Relaxed structures from a DFT study of Sn on Si's site in free-standing monolayer WSi2N4

They can include metastable forms and reference structures, such as a clean host or a free molecule. Learned potentials proposed many of the starting structures, and made any amorphous part.

A slab (N144Si71SnW36, charge +2, net moment 2 μB), relaxed in r2SCAN+rVV10:
252
Lattice="17.354 0 0 -8.677 15.029 0 0 0 23" pbc="T T F"
N 7.229 0.835 7.948
N 10.124 0.836 7.95
N 8.677 3.34 7.943
N 11.571 3.34 7.949
N 4.337 5.843 7.949
N 7.23 5.845 7.942
N 10.123 5.845 7.944
N 13.016 5.843 7.949
N -2.892 8.348 7.95
N 2.892 8.348 7.948
N 5.784 8.35 7.946
N 11.569 8.35 7.944
N 8.677 8.35 7.942
N -4.34 10.856 7.947
N -1.447 10.854 7.949
N 4.339 10.856 7.947
N 7.231 10.856 7.949
N 0 13.36 7.948
N 1.446 0.835 7.962
N 4.336 0.836 7.955
N 13.018 0.836 7.954
N 15.908 0.835 7.96
N 0 3.34 7.959
N 2.89 3.339 7.959
N 5.782 3.34 7.951
N 14.464 3.339 7.961
N -1.446 5.842 7.956
N 1.445 5.842 7.957
N 0 8.348 7.95
N 1.446 10.854 7.951
N 10.122 10.856 7.951
N -5.787 13.361 7.955
N -2.894 13.36 7.953
N 2.894 13.36 7.951
N 5.786 13.361 7.957
N 8.677 13.362 7.958
Si -0.001 1.67 8.435
Si 2.891 1.67 8.439
Si 5.783 1.67 8.428
Si 8.676 1.671 8.422
Si 11.571 1.67 8.428
Si 14.462 1.669 8.439
Si -1.445 4.174 8.439
Si 1.445 4.174 8.439
Si 4.337 4.174 8.431
Si 7.23 4.175 8.421
Si 10.123 4.175 8.421
Si 13.016 4.174 8.43
Si -2.892 6.678 8.428
Si -0.001 6.679 8.432
Si 2.892 6.679 8.428
Si 5.784 6.679 8.421
Si 8.676 6.68 8.419
Si 11.57 6.679 8.421
Si -4.339 9.185 8.422
Si -1.446 9.184 8.426
Si 1.446 9.183 8.426
Si 4.338 9.185 8.422
Si 7.231 9.185 8.421
Si 10.122 9.185 8.421
Si -5.785 11.691 8.428
Si -2.893 11.689 8.426
Si -0.001 11.69 8.426
Si 2.893 11.69 8.426
Si 5.785 11.69 8.428
Si 8.676 11.691 8.43
Si -7.232 14.195 8.439
Si -4.34 14.195 8.432
Si -1.447 14.195 8.426
Si 1.446 14.194 8.426
Si 4.339 14.195 8.432
Si 7.231 14.196 8.439
N -0.003 1.673 10.176
N 2.896 1.67 10.183
N 5.781 1.667 10.17
N 8.674 1.673 10.164
N 11.575 1.672 10.17
N 14.46 1.665 10.183
N -1.442 4.176 10.183
N 1.444 4.171 10.183
N 4.333 4.177 10.174
N 7.234 4.177 10.164
N 10.122 4.172 10.164
N 13.015 4.177 10.174
N -2.893 6.674 10.17
N -0.003 6.681 10.175
N 2.896 6.678 10.17
N 5.784 6.675 10.164
N 8.674 6.683 10.162
N 11.572 6.679 10.164
N -4.342 9.188 10.164
N -1.442 9.185 10.169
N 1.444 9.18 10.169
N 4.336 9.188 10.164
N 7.236 9.186 10.164
N 10.12 9.181 10.164
N -5.783 11.692 10.17
N -2.894 11.686 10.168
N -0.003 11.692 10.168
N 2.896 11.691 10.168
N 5.785 11.687 10.17
N 8.674 11.695 10.174
N -7.232 14.191 10.183
N -4.343 14.198 10.175
N -1.443 14.195 10.169
N 1.445 14.19 10.168
N 4.337 14.198 10.175
N 7.234 14.196 10.183
W 0.002 0.002 11.43
W 2.892 0 11.431
W 8.678 0.002 11.414
W 11.565 0.001 11.418
W 1.447 2.503 11.43
W 4.341 2.507 11.425
W 7.23 2.508 11.411
W 10.122 2.505 11.411
W 13.016 2.507 11.425
W 15.905 2.506 11.43
W -2.892 5.009 11.425
W 0.001 5.014 11.431
W 2.89 5.011 11.425
W 5.786 5.008 11.414
W 8.678 5.013 11.41
W 11.566 5.011 11.414
W -4.34 7.517 11.411
W -1.45 7.516 11.419
W 1.448 7.514 11.419
W 4.342 7.517 11.411
W 7.229 7.515 11.41
W 10.123 7.512 11.41
W -2.892 10.017 11.414
W 0.001 10.022 11.416
W 2.89 10.02 11.414
W 5.786 10.015 11.411
W 8.678 10.021 11.414
W 11.566 10.018 11.411
W -7.23 12.521 11.425
W -4.337 12.525 11.419
W -1.449 12.525 11.416
W 1.446 12.522 11.416
W 4.339 12.525 11.418
W 7.228 12.524 11.425
W -2.89 15.027 11.419
W 5.783 15.026 11.431
N -0.003 1.674 12.635
N 2.898 1.667 12.688
N 5.794 1.669 12.662
N 8.674 1.676 12.658
N 11.562 1.674 12.662
N 14.458 1.662 12.688
N -1.44 4.18 12.688
N 1.442 4.175 12.688
N 4.339 4.18 12.669
N 7.237 4.178 12.659
N 10.12 4.173 12.66
N 13.009 4.18 12.669
N -2.902 6.684 12.662
N -0.003 6.69 12.671
N 2.904 6.688 12.662
N 5.786 6.677 12.659
N 8.674 6.683 12.658
N 11.57 6.681 12.66
N -4.344 9.186 12.659
N -1.444 9.187 12.664
N 1.446 9.183 12.664
N 4.338 9.186 12.658
N 7.235 9.183 12.659
N 10.121 9.178 12.659
N -5.778 11.679 12.662
N -2.893 11.683 12.665
N -0.003 11.692 12.664
N 2.895 11.688 12.664
N 5.78 11.675 12.662
N 8.674 11.688 12.669
N -7.228 14.191 12.688
N -4.335 14.194 12.671
N -1.44 14.195 12.664
N 1.442 14.191 12.664
N 4.329 14.194 12.671
N 7.23 14.196 12.688
Si 2.966 1.655 14.431
Si 5.817 1.671 14.402
Si 8.677 1.673 14.4
Si 11.537 1.671 14.402
Si 14.388 1.655 14.432
Si -1.47 4.246 14.431
Si 1.47 4.246 14.431
Si 4.344 4.179 14.411
Si 7.234 4.179 14.401
Si 10.119 4.178 14.401
Si 13.008 4.179 14.411
Si -2.91 6.707 14.402
Si -0.001 6.707 14.415
Si 2.91 6.707 14.402
Si 5.789 6.68 14.401
Si 8.676 6.68 14.4
Si 11.564 6.681 14.402
Si -4.341 9.184 14.4
Si -1.448 9.192 14.407
Si 1.447 9.192 14.407
Si 4.34 9.184 14.4
Si 7.233 9.18 14.401
Si 10.121 9.179 14.401
Si -5.769 11.661 14.402
Si -2.887 11.684 14.407
Si -0.001 11.69 14.407
Si 2.886 11.684 14.407
Si 5.769 11.66 14.402
Si 8.676 11.682 14.411
Si -7.181 14.138 14.431
Si 7.181 14.138 14.431
Si -4.316 14.181 14.415
Si -1.439 14.192 14.407
Si 1.438 14.191 14.407
Si 4.315 14.181 14.415
Sn 0 1.67 14.682
N 4.405 0.823 14.891
N 7.248 0.832 14.884
N 10.106 0.832 14.882
N 12.949 0.823 14.891
N 2.896 3.342 14.897
N 5.793 3.342 14.881
N 8.677 3.342 14.88
N 11.561 3.342 14.883
N 14.457 3.342 14.895
N 7.233 5.846 14.88
N 10.12 5.846 14.879
N -1.469 5.908 14.89
N 1.469 5.908 14.888
N 4.344 5.851 14.883
N 13.009 5.851 14.884
N 5.786 8.349 14.877
N 8.677 8.347 14.881
N 11.567 8.349 14.879
N -2.899 8.366 14.882
N 0 8.37 14.89
N 2.898 8.366 14.884
N -4.328 10.841 14.885
N 4.327 10.841 14.885
N 7.228 10.846 14.883
N 10.125 10.846 14.881
N -1.443 10.856 14.887
N 1.443 10.856 14.885
N -5.742 13.308 14.89
N -2.875 13.349 14.887
N 2.874 13.349 14.889
N 5.741 13.308 14.889
N 0 13.356 14.887
N 8.677 13.355 14.897
N 1.682 0.699 15.056
N 15.671 0.699 15.058
N 0 3.613 15.058

A slab (N144Si71SnW36, charge +1, net moment 1 μB), relaxed in r2SCAN+rVV10:
252
Lattice="17.354 0 0 -8.677 15.029 0 0 0 23" pbc="T T F"
N 7.229 0.836 7.944
N 10.124 0.836 7.944
N 5.782 3.34 7.946
N 8.677 3.34 7.941
N 11.571 3.34 7.946
N 4.337 5.843 7.946
N 7.23 5.845 7.939
N 10.123 5.845 7.939
N 13.016 5.843 7.946
N -2.892 8.348 7.944
N 0 8.348 7.947
N 2.892 8.348 7.944
N 5.784 8.35 7.941
N 11.569 8.35 7.94
N 8.677 8.35 7.939
N -4.34 10.856 7.944
N -1.447 10.854 7.944
N 1.446 10.854 7.945
N 4.339 10.856 7.944
N 7.231 10.856 7.946
N 10.122 10.856 7.946
N -2.894 13.36 7.947
N 0 13.36 7.944
N 2.894 13.36 7.947
N 1.446 0.835 7.956
N 4.336 0.836 7.952
N 13.018 0.836 7.952
N 15.907 0.835 7.956
N 0 3.34 7.956
N 2.89 3.339 7.956
N 14.464 3.339 7.956
N -1.446 5.842 7.952
N 1.445 5.843 7.952
N -5.787 13.361 7.952
N 5.786 13.361 7.952
N 8.677 13.362 7.956
Si 0 1.67 8.439
Si 2.891 1.67 8.443
Si 5.783 1.67 8.432
Si 8.677 1.67 8.426
Si 11.57 1.67 8.432
Si 14.462 1.67 8.443
Si -1.446 4.174 8.443
Si 1.445 4.174 8.443
Si 4.337 4.174 8.435
Si 7.23 4.175 8.426
Si 10.123 4.175 8.426
Si 13.017 4.174 8.435
Si -2.892 6.679 8.432
Si 0 6.678 8.436
Si 2.892 6.679 8.432
Si 5.784 6.679 8.426
Si 8.677 6.68 8.423
Si 11.569 6.679 8.426
Si -4.339 9.185 8.426
Si -1.446 9.184 8.43
Si 1.446 9.184 8.43
Si 4.338 9.185 8.426
Si 7.231 9.185 8.425
Si 10.122 9.185 8.425
Si -5.786 11.69 8.432
Si -2.893 11.69 8.429
Si 0 11.689 8.429
Si 2.893 11.69 8.43
Si 5.785 11.691 8.432
Si 8.677 11.691 8.435
Si -7.231 14.195 8.443
Si -4.34 14.195 8.436
Si -1.447 14.195 8.43
Si 1.447 14.195 8.43
Si 4.339 14.195 8.436
Si 7.231 14.195 8.443
N 0 1.67 10.175
N 2.892 1.669 10.182
N 5.782 1.671 10.17
N 8.677 1.67 10.164
N 11.571 1.671 10.171
N 14.461 1.669 10.183
N -1.446 4.176 10.183
N 1.445 4.176 10.183
N 4.336 4.174 10.174
N 7.23 4.176 10.164
N 10.124 4.176 10.164
N 13.018 4.173 10.174
N -2.892 6.677 10.17
N 0 6.678 10.175
N 2.892 6.678 10.17
N 5.785 6.679 10.164
N 8.677 6.68 10.162
N 11.568 6.678 10.164
N -4.339 9.184 10.164
N -1.446 9.184 10.168
N 1.446 9.184 10.168
N 4.338 9.185 10.164
N 7.232 9.185 10.164
N 10.121 9.185 10.164
N -5.787 11.691 10.17
N -2.893 11.69 10.168
N 0 11.689 10.168
N 2.892 11.69 10.168
N 5.786 11.691 10.17
N 8.677 11.693 10.174
N -7.23 14.195 10.182
N -4.34 14.195 10.175
N -1.447 14.194 10.168
N 1.447 14.194 10.168
N 4.34 14.195 10.175
N 7.23 14.195 10.183
W 0 0 11.428
W 2.894 -0.001 11.431
W 5.786 0.001 11.418
W 8.677 0.001 11.414
W 11.568 0.001 11.418
W 14.46 -0.001 11.431
W -1.447 2.505 11.428
W 1.446 2.505 11.428
W 4.339 2.505 11.425
W 7.232 2.507 11.411
W 10.121 2.507 11.411
W 13.014 2.505 11.425
W -2.893 5.011 11.425
W 0 5.012 11.431
W 2.893 5.011 11.425
W 5.785 5.01 11.414
W 8.677 5.011 11.41
W 11.569 5.01 11.414
W -1.448 7.516 11.418
W 1.447 7.516 11.418
W 4.341 7.515 11.411
W 7.232 7.514 11.41
W 10.122 7.514 11.41
W 13.013 7.515 11.411
W -2.893 10.019 11.414
W 0 10.02 11.416
W 2.892 10.019 11.414
W 5.785 10.017 11.411
W 8.677 10.019 11.414
W 11.568 10.017 11.411
W -7.23 12.524 11.425
W -4.338 12.523 11.418
W -1.446 12.524 11.415
W 1.446 12.524 11.416
W 4.338 12.523 11.418
W 7.23 12.524 11.425
N 0 1.67 12.629
N 2.893 1.666 12.688
N 5.795 1.673 12.661
N 8.677 1.673 12.658
N 11.558 1.673 12.662
N 14.46 1.666 12.688
N -1.443 4.178 12.688
N 1.443 4.178 12.688
N 4.342 4.177 12.668
N 7.233 4.177 12.659
N 10.121 4.177 12.659
N 13.012 4.177 12.669
N -2.9 6.688 12.662
N 0 6.687 12.671
N 2.9 6.688 12.662
N 5.787 6.681 12.659
N 8.677 6.68 12.658
N 11.566 6.681 12.659
N -4.341 9.183 12.658
N -1.448 9.187 12.663
N 1.447 9.187 12.664
N 4.341 9.183 12.658
N 7.231 9.182 12.659
N 10.122 9.182 12.659
N -5.782 11.679 12.661
N -2.892 11.687 12.663
N 0 11.689 12.663
N 2.891 11.687 12.664
N 5.782 11.679 12.662
N 8.677 11.686 12.668
N -7.227 14.195 12.688
N -4.333 14.191 12.67
N -1.444 14.195 12.663
N 1.443 14.195 12.664
N 4.332 14.191 12.671
N 7.226 14.195 12.688
Si 2.965 1.655 14.427
Si 5.817 1.671 14.398
Si 8.677 1.672 14.395
Si 11.537 1.671 14.398
Si 14.388 1.655 14.428
Si -1.47 4.246 14.428
Si 1.469 4.246 14.428
Si 4.345 4.179 14.406
Si 7.234 4.179 14.397
Si 10.12 4.179 14.397
Si 13.009 4.179 14.407
Si -2.91 6.707 14.398
Si 0 6.707 14.41
Si 2.909 6.707 14.398
Si 5.789 6.681 14.397
Si 8.677 6.68 14.396
Si 11.564 6.681 14.397
Si -4.341 9.183 14.395
Si -1.448 9.192 14.402
Si 1.447 9.192 14.402
Si 4.34 9.184 14.395
Si 7.232 9.18 14.397
Si 10.121 9.18 14.397
Si -5.77 11.661 14.397
Si -2.887 11.684 14.402
Si 0 11.689 14.402
Si 2.886 11.684 14.402
Si 5.769 11.661 14.398
Si 8.677 11.682 14.406
Si -7.181 14.138 14.427
Si 7.181 14.138 14.428
Si -4.316 14.181 14.409
Si -1.439 14.192 14.402
Si 1.438 14.192 14.402
Si 4.315 14.181 14.41
Sn 0 1.67 14.665
N 4.404 0.823 14.893
N 7.248 0.832 14.887
N 10.106 0.832 14.887
N 12.949 0.823 14.893
N 2.896 3.342 14.9
N 5.793 3.342 14.886
N 8.677 3.342 14.882
N 11.561 3.342 14.886
N 14.458 3.342 14.9
N 7.233 5.846 14.884
N 10.12 5.846 14.884
N -1.469 5.908 14.893
N 1.469 5.908 14.893
N 4.344 5.851 14.886
N 13.009 5.851 14.886
N 5.786 8.349 14.882
N 8.677 8.347 14.884
N 11.567 8.349 14.882
N -2.899 8.366 14.887
N 0 8.37 14.892
N 2.898 8.366 14.887
N -4.328 10.841 14.887
N 4.327 10.841 14.887
N 7.228 10.846 14.886
N 10.125 10.846 14.886
N -1.443 10.856 14.889
N 1.443 10.856 14.889
N -5.742 13.308 14.893
N -2.875 13.349 14.892
N 2.874 13.349 14.892
N 5.741 13.308 14.893
N 0 13.356 14.889
N 8.677 13.355 14.9
N 1.681 0.699 15.061
N 15.672 0.699 15.061
N 0 3.612 15.061

A slab (N144Si71SnW36), relaxed in r2SCAN+rVV10:
252
Lattice="17.354 0 0 -8.677 15.029 0 0 0 23" pbc="T T F"
N 1.446 0.835 7.947
N 4.336 0.836 7.943
N 7.229 0.836 7.937
N 10.124 0.836 7.937
N 13.017 0.836 7.944
N 15.907 0.835 7.947
N 0 3.341 7.947
N 2.89 3.339 7.948
N 5.782 3.34 7.938
N 8.677 3.34 7.933
N 11.571 3.34 7.938
N 14.463 3.339 7.948
N -1.446 5.843 7.944
N 1.445 5.843 7.944
N 4.337 5.843 7.938
N 7.23 5.845 7.931
N 10.123 5.845 7.931
N 13.016 5.843 7.938
N -2.892 8.348 7.937
N 0 8.348 7.94
N 2.892 8.348 7.937
N 5.784 8.35 7.933
N 11.569 8.35 7.933
N 8.677 8.35 7.931
N -4.34 10.855 7.937
N -1.447 10.854 7.937
N 1.446 10.854 7.937
N 4.339 10.856 7.937
N 7.231 10.856 7.938
N 10.122 10.856 7.938
N -5.786 13.361 7.943
N -2.894 13.36 7.939
N 0 13.36 7.937
N 2.894 13.36 7.94
N 5.786 13.361 7.944
N 8.677 13.362 7.947
Si 0 1.67 8.437
Si 2.891 1.67 8.442
Si 5.783 1.67 8.432
Si 8.677 1.67 8.427
Si 11.57 1.67 8.432
Si 14.462 1.67 8.442
Si -1.446 4.175 8.442
Si 1.445 4.175 8.442
Si 4.337 4.174 8.435
Si 7.23 4.175 8.426
Si 10.123 4.175 8.426
Si 13.016 4.174 8.435
Si -2.892 6.679 8.432
Si 0 6.678 8.436
Si 2.891 6.679 8.432
Si 5.784 6.679 8.426
Si 8.677 6.68 8.424
Si 11.569 6.679 8.426
Si -4.339 9.185 8.427
Si -1.447 9.184 8.43
Si 1.446 9.184 8.43
Si 4.338 9.185 8.427
Si 7.231 9.185 8.426
Si 10.122 9.185 8.426
Si -5.786 11.69 8.432
Si -2.893 11.69 8.43
Si 0 11.689 8.43
Si 2.893 11.69 8.43
Si 5.785 11.691 8.432
Si 8.677 11.691 8.435
Si -7.231 14.195 8.442
Si -4.34 14.195 8.436
Si -1.447 14.195 8.43
Si 1.446 14.195 8.431
Si 4.339 14.195 8.437
Si 7.23 14.195 8.442
N 0 1.67 10.169
N 2.893 1.669 10.177
N 5.782 1.671 10.166
N 8.677 1.67 10.16
N 11.571 1.671 10.166
N 14.461 1.669 10.177
N -1.446 4.176 10.177
N 1.445 4.176 10.177
N 4.336 4.174 10.17
N 7.23 4.176 10.16
N 10.124 4.176 10.16
N 13.018 4.173 10.17
N -2.892 6.678 10.166
N 0 6.678 10.171
N 2.892 6.678 10.166
N 5.785 6.678 10.16
N 8.677 6.68 10.158
N 11.568 6.678 10.16
N -4.339 9.184 10.16
N -1.446 9.184 10.164
N 1.446 9.184 10.165
N 4.338 9.185 10.16
N 7.232 9.185 10.16
N 10.121 9.185 10.16
N -5.787 11.691 10.166
N -2.893 11.69 10.164
N 0 11.689 10.164
N 2.892 11.69 10.165
N 5.786 11.691 10.166
N 8.677 11.692 10.17
N -7.23 14.194 10.177
N -4.341 14.195 10.171
N -1.447 14.194 10.164
N 1.446 14.194 10.165
N 4.34 14.195 10.171
N 7.229 14.194 10.177
W 0 -0.001 11.425
W 2.893 -0.001 11.43
W 5.786 0.001 11.417
W 8.677 0.001 11.413
W 11.568 0.001 11.417
W 14.46 -0.001 11.43
W -1.447 2.506 11.425
W 1.447 2.506 11.425
W 4.339 2.505 11.424
W 7.232 2.507 11.41
W 10.122 2.507 11.41
W 13.014 2.505 11.424
W -2.893 5.011 11.424
W 0 5.011 11.43
W 2.892 5.011 11.424
W 5.785 5.01 11.413
W 8.677 5.011 11.409
W 11.569 5.01 11.414
W -1.448 7.516 11.417
W 1.447 7.516 11.417
W 4.341 7.515 11.41
W 7.231 7.514 11.409
W 10.122 7.514 11.409
W 13.013 7.515 11.41
W -2.893 10.019 11.413
W 0 10.02 11.415
W 2.893 10.019 11.413
W 5.785 10.017 11.41
W 8.677 10.019 11.413
W 11.568 10.017 11.41
W -7.231 12.524 11.424
W -4.339 12.523 11.417
W -1.446 12.524 11.415
W 1.446 12.524 11.415
W 4.338 12.523 11.417
W 7.23 12.524 11.424
N 0 1.67 12.626
N 2.892 1.666 12.69
N 5.795 1.673 12.664
N 8.677 1.673 12.66
N 11.559 1.673 12.664
N 14.461 1.666 12.69
N -1.443 4.177 12.69
N 1.442 4.177 12.69
N 4.342 4.177 12.671
N 7.232 4.177 12.661
N 10.121 4.177 12.661
N 13.012 4.177 12.671
N -2.9 6.687 12.664
N 0 6.687 12.673
N 2.9 6.687 12.664
N 5.787 6.681 12.661
N 8.677 6.68 12.66
N 11.566 6.681 12.661
N -4.342 9.183 12.66
N -1.448 9.186 12.666
N 1.447 9.186 12.666
N 4.341 9.183 12.66
N 7.231 9.182 12.661
N 10.122 9.182 12.661
N -5.782 11.679 12.664
N -2.892 11.687 12.666
N 0 11.689 12.666
N 2.891 11.687 12.666
N 5.782 11.679 12.664
N 8.677 11.686 12.67
N -7.227 14.196 12.69
N -4.333 14.191 12.672
N -1.444 14.195 12.666
N 1.444 14.195 12.666
N 4.332 14.191 12.673
N 7.227 14.196 12.69
Si 2.965 1.655 14.426
Si 5.817 1.671 14.396
Si 8.677 1.672 14.394
Si 11.537 1.671 14.396
Si 14.389 1.655 14.427
Si -1.469 4.246 14.426
Si 1.468 4.246 14.426
Si 4.344 4.179 14.404
Si 7.234 4.179 14.395
Si 10.12 4.179 14.395
Si 13.009 4.179 14.405
Si -2.91 6.707 14.396
Si 0 6.707 14.408
Si 2.909 6.707 14.396
Si 5.789 6.681 14.395
Si 8.677 6.68 14.394
Si 11.564 6.681 14.395
Si -4.341 9.183 14.393
Si -1.448 9.192 14.4
Si 1.447 9.192 14.4
Si 4.34 9.183 14.394
Si 7.232 9.18 14.395
Si 10.121 9.18 14.395
Si -5.77 11.661 14.396
Si -2.887 11.684 14.4
Si 0 11.689 14.4
Si 2.886 11.684 14.4
Si 5.769 11.661 14.396
Si 8.677 11.682 14.404
Si -7.181 14.139 14.426
Si 7.181 14.139 14.426
Si -4.316 14.181 14.407
Si -1.439 14.192 14.4
Si 1.438 14.192 14.4
Si 4.315 14.181 14.408
Sn 0 1.67 14.652
N 4.404 0.823 14.899
N 7.248 0.832 14.893
N 10.106 0.832 14.893
N 12.949 0.823 14.899
N 2.896 3.342 14.906
N 5.793 3.342 14.892
N 8.677 3.342 14.888
N 11.561 3.342 14.892
N 14.457 3.342 14.906
N 7.233 5.846 14.889
N 10.12 5.846 14.889
N -1.469 5.908 14.899
N 1.469 5.908 14.899
N 4.344 5.851 14.892
N 13.009 5.851 14.892
N 5.786 8.349 14.888
N 8.677 8.347 14.889
N 11.567 8.349 14.888
N -2.899 8.366 14.893
N 0 8.37 14.898
N 2.898 8.366 14.893
N -4.328 10.841 14.893
N 4.327 10.841 14.893
N 7.228 10.846 14.892
N 10.125 10.846 14.891
N -1.443 10.856 14.895
N 1.443 10.856 14.895
N -5.742 13.308 14.899
N -2.875 13.349 14.898
N 2.874 13.349 14.898
N 5.741 13.308 14.899
N 0 13.356 14.895
N 8.677 13.355 14.906
N 1.68 0.7 15.068
N 15.673 0.699 15.069
N 0 3.611 15.068

A slab (N144Si71SnW36), relaxed in r2SCAN+rVV10:
252
Lattice="17.354 0 0 -8.677 15.029 0 0 0 23" pbc="T T F"
N 1.451 0.833 7.334
N 4.338 0.836 7.349
N 7.23 0.836 7.343
N 10.124 0.836 7.343
N 13.016 0.836 7.349
N 15.903 0.832 7.334
N 0 3.346 7.334
N 5.782 3.34 7.346
N 8.677 3.341 7.341
N 11.572 3.34 7.346
N -1.446 5.844 7.349
N 1.446 5.844 7.349
N 4.337 5.843 7.346
N 7.23 5.845 7.339
N 10.123 5.845 7.339
N 13.017 5.843 7.346
N -2.893 8.348 7.343
N 0 8.349 7.342
N 2.892 8.348 7.342
N 5.785 8.349 7.341
N 11.569 8.349 7.341
N 8.677 8.35 7.339
N -4.34 10.855 7.342
N -1.447 10.854 7.34
N 1.446 10.854 7.34
N 4.339 10.855 7.342
N 7.232 10.857 7.346
N 10.122 10.857 7.346
N -5.785 13.36 7.349
N -2.893 13.36 7.342
N 0 13.36 7.34
N 2.893 13.36 7.342
N 5.785 13.36 7.349
N 2.89 3.339 7.352
N 14.464 3.339 7.352
N 8.677 13.363 7.352
Si 0 1.67 7.811
Si 2.89 1.669 7.845
Si 5.784 1.67 7.838
Si 8.677 1.67 7.833
Si 11.57 1.67 7.838
Si 14.464 1.668 7.845
Si -1.444 4.174 7.845
Si 1.443 4.174 7.845
Si 4.335 4.173 7.842
Si 7.23 4.175 7.834
Si 10.124 4.175 7.834
Si 13.018 4.173 7.842
Si -2.892 6.679 7.838
Si 0 6.68 7.839
Si 2.892 6.679 7.838
Si 5.784 6.679 7.834
Si 8.677 6.68 7.832
Si 11.569 6.679 7.834
Si -4.339 9.184 7.833
Si -1.446 9.185 7.834
Si 1.446 9.185 7.834
Si 4.339 9.184 7.833
Si 7.231 9.185 7.834
Si 10.122 9.185 7.834
Si -5.785 11.69 7.838
Si -2.892 11.69 7.834
Si 0 11.689 7.833
Si 2.892 11.69 7.834
Si 5.785 11.69 7.838
Si 8.677 11.693 7.842
Si -7.231 14.197 7.845
Si -4.339 14.194 7.839
Si -1.446 14.194 7.834
Si 1.446 14.194 7.834
Si 4.338 14.194 7.839
Si 7.23 14.197 7.845
N 0 1.67 9.534
N 2.894 1.665 9.581
N 5.784 1.669 9.573
N 8.677 1.669 9.567
N 11.569 1.669 9.573
N 14.46 1.665 9.581
N -1.443 4.179 9.581
N 1.442 4.179 9.581
N 4.332 4.172 9.577
N 7.229 4.176 9.568
N 10.124 4.176 9.568
N 13.022 4.171 9.577
N -2.891 6.68 9.573
N 0 6.685 9.573
N 2.891 6.68 9.573
N 5.784 6.678 9.568
N 8.677 6.68 9.566
N 11.569 6.678 9.568
N -4.338 9.185 9.567
N -1.446 9.187 9.568
N 1.445 9.187 9.568
N 4.338 9.185 9.567
N 7.232 9.186 9.567
N 10.122 9.186 9.567
N -5.784 11.691 9.573
N -2.89 11.689 9.568
N 0 11.689 9.567
N 2.89 11.689 9.568
N 5.783 11.691 9.573
N 8.677 11.697 9.577
N -7.226 14.196 9.581
N -4.334 14.192 9.573
N -1.445 14.193 9.568
N 1.444 14.193 9.568
N 4.334 14.192 9.573
N 7.226 14.196 9.581
W 0 0.022 10.828
W -1.427 2.494 10.828
W 1.427 2.494 10.828
W 4.338 2.497 10.825
W 7.233 2.506 10.814
W 10.121 2.505 10.814
W 13.016 2.497 10.825
W -2.885 5.013 10.825
W 0 5.019 10.827
W 2.885 5.013 10.825
W 5.78 5.007 10.818
W 8.677 5.01 10.815
W 11.574 5.007 10.818
W -4.34 7.516 10.814
W -1.446 7.519 10.819
W 1.446 7.519 10.819
W 4.34 7.516 10.815
W 7.231 7.515 10.815
W 10.123 7.515 10.815
W -5.784 10.018 10.814
W -2.891 10.02 10.817
W 0 10.022 10.818
W 2.891 10.02 10.817
W 5.784 10.018 10.814
W 8.677 10.025 10.818
W -7.225 12.529 10.825
W -4.335 12.522 10.819
W -1.445 12.523 10.818
W 1.444 12.523 10.818
W 4.334 12.522 10.819
W 7.224 12.529 10.825
W -5.777 15.025 10.827
W -2.889 15.027 10.819
W 0 15.027 10.817
W 2.888 15.027 10.819
W 5.777 15.025 10.826
N 0 1.67 11.952
N 2.889 1.661 12.071
N 5.793 1.671 12.059
N 8.677 1.671 12.062
N 11.561 1.671 12.059
N 14.465 1.661 12.071
N -1.436 4.177 12.071
N 1.436 4.177 12.072
N 4.334 4.173 12.067
N 7.231 4.175 12.063
N 10.123 4.175 12.063
N 13.02 4.172 12.067
N -2.897 6.687 12.059
N 0 6.69 12.066
N 2.897 6.687 12.059
N 5.785 6.68 12.063
N 8.677 6.68 12.063
N 11.569 6.68 12.063
N -4.34 9.184 12.062
N -1.447 9.188 12.066
N 1.446 9.188 12.066
N 4.339 9.184 12.062
N 7.231 9.184 12.062
N 10.123 9.184 12.062
N -5.781 11.682 12.059
N -2.89 11.688 12.066
N 0 11.689 12.067
N 2.889 11.688 12.066
N 5.781 11.682 12.059
N 8.677 11.695 12.067
N -7.224 14.202 12.071
N -4.33 14.189 12.066
N -1.443 14.193 12.066
N 1.443 14.193 12.066
N 4.329 14.189 12.066
N 7.224 14.202 12.071
Si 2.859 1.651 13.83
Si 5.786 1.67 13.799
Si 8.677 1.671 13.799
Si 11.568 1.67 13.799
Si 14.494 1.651 13.83
Si -1.413 4.156 13.83
Si 1.413 4.156 13.83
Si 4.324 4.167 13.809
Si 7.228 4.175 13.8
Si 10.126 4.175 13.8
Si 13.029 4.167 13.809
Si -2.893 6.681 13.799
Si 0 6.673 13.812
Si 2.892 6.681 13.799
Si 5.783 6.678 13.8
Si 8.677 6.68 13.799
Si 11.57 6.678 13.8
Si -4.339 9.184 13.799
Si -1.446 9.184 13.804
Si 1.446 9.184 13.804
Si 4.339 9.184 13.799
Si 7.232 9.187 13.8
Si 10.122 9.187 13.8
Si -5.784 11.689 13.799
Si -2.893 11.69 13.804
Si 0 11.69 13.804
Si 2.893 11.69 13.804
Si 5.783 11.689 13.799
Si 8.677 11.706 13.809
Si -7.231 14.233 13.83
Si -4.344 14.198 13.812
Si -1.447 14.195 13.804
Si 1.447 14.195 13.804
Si 4.344 14.198 13.812
Si 7.23 14.233 13.83
N 4.361 0.839 14.278
N 7.236 0.837 14.288
N 10.118 0.837 14.288
N 12.993 0.839 14.278
N 2.887 3.337 14.299
N 5.785 3.342 14.287
N 8.677 3.342 14.287
N 11.569 3.342 14.287
N 14.466 3.337 14.299
N 4.34 5.844 14.287
N 7.232 5.845 14.289
N 10.122 5.845 14.289
N 13.013 5.845 14.287
N -1.461 5.862 14.278
N 1.46 5.863 14.278
N 5.786 8.349 14.287
N 8.677 8.349 14.289
N 11.567 8.349 14.287
N -2.897 8.354 14.288
N 0 8.353 14.293
N 2.896 8.354 14.288
N -4.337 10.849 14.288
N 4.337 10.849 14.288
N -1.446 10.855 14.293
N 1.446 10.855 14.293
N 7.232 10.853 14.286
N 10.122 10.853 14.286
N -5.777 13.338 14.278
N 5.776 13.338 14.278
N -2.89 13.358 14.293
N 0 13.359 14.293
N 2.889 13.358 14.293
N 8.677 13.365 14.299
N 1.554 0.773 14.42
N 15.8 0.773 14.42
N 0 3.464 14.42
Sn 0.001 1.671 15.666
